Relaxed structures: Li3TaS4

In Li3TaS4, every Li atom was replaced by Na or K. Each began in the structure of Li3TaS4, and the atoms and the lattice relaxed within its symmetry.

Li3TaS4 (P-43m), relaxed in PBEsol (VASP):
{"group": "P-43m", "cell": {"a": 6.021}, "sites": [["Li", "3c", 0, 0.5, 0.5], ["S", "4e", 0.2826, 0.2826, 0.2826], ["Ta", "1b", 0.5, 0.5, 0.5]]}

Li3TaS4 (P-43m), relaxed in LDA (GPAW):
{"group": "P-43m", "cell": {"a": 5.896}, "sites": [["Li", "3c", 0, 0.5, 0.5], ["S", "4e", 0.2795, 0.2795, 0.2795], ["Ta", "1b", 0.5, 0.5, 0.5]]}

Li3TaS4 (P-43m), relaxed in SOGGA (VASP):
{"group": "P-43m", "cell": {"a": 6.0}, "sites": [["Li", "3c", 0, 0.5, 0.5], ["S", "4e", 0.2821, 0.2821, 0.2821], ["Ta", "1b", 0.5, 0.5, 0.5]]}

Li3TaS4 (P-43m), relaxed in r2SCAN (VASP):
{"group": "P-43m", "cell": {"a": 6.059}, "sites": [["Li", "3c", 0, 0.5, 0.5], ["S", "4e", 0.2838, 0.2838, 0.2838], ["Ta", "1b", 0.5, 0.5, 0.5]]}

Na3TaS4 (P-43m), relaxed in PBEsol (VASP):
{"group": "P-43m", "cell": {"a": 6.877}, "sites": [["Na", "3c", 0, 0.5, 0.5], ["S", "4e", 0.3088, 0.3088, 0.3088], ["Ta", "1b", 0.5, 0.5, 0.5]]}

Na3TaS4 (P-43m), relaxed in LDA (GPAW):
{"group": "P-43m", "cell": {"a": 6.723}, "sites": [["Na", "3c", 0, 0.5, 0.5], ["S", "4e", 0.3059, 0.3059, 0.3059], ["Ta", "1b", 0.5, 0.5, 0.5]]}

Na3TaS4 (P-43m), relaxed in SOGGA (VASP):
{"group": "P-43m", "cell": {"a": 6.86}, "sites": [["Na", "3c", 0, 0.5, 0.5], ["S", "4e", 0.3086, 0.3086, 0.3086], ["Ta", "1b", 0.5, 0.5, 0.5]]}

K3TaS4 (P-43m), relaxed in PBEsol (VASP):
{"group": "P-43m", "cell": {"a": 7.686}, "sites": [["K", "3c", 0, 0.5, 0.5], ["S", "4e", 0.329, 0.329, 0.329], ["Ta", "1b", 0.5, 0.5, 0.5]]}

K3TaS4 (P-43m), relaxed in SOGGA (VASP):
{"group": "P-43m", "cell": {"a": 7.667}, "sites": [["K", "3c", 0, 0.5, 0.5], ["S", "4e", 0.3289, 0.3289, 0.3289], ["Ta", "1b", 0.5, 0.5, 0.5]]}

K3TaS4 (P-43m), relaxed in r2SCAN (VASP):
{"group": "P-43m", "cell": {"a": 7.77}, "sites": [["K", "3c", 0, 0.5, 0.5], ["S", "4e", 0.3306, 0.3306, 0.3306], ["Ta", "1b", 0.5, 0.5, 0.5]]}
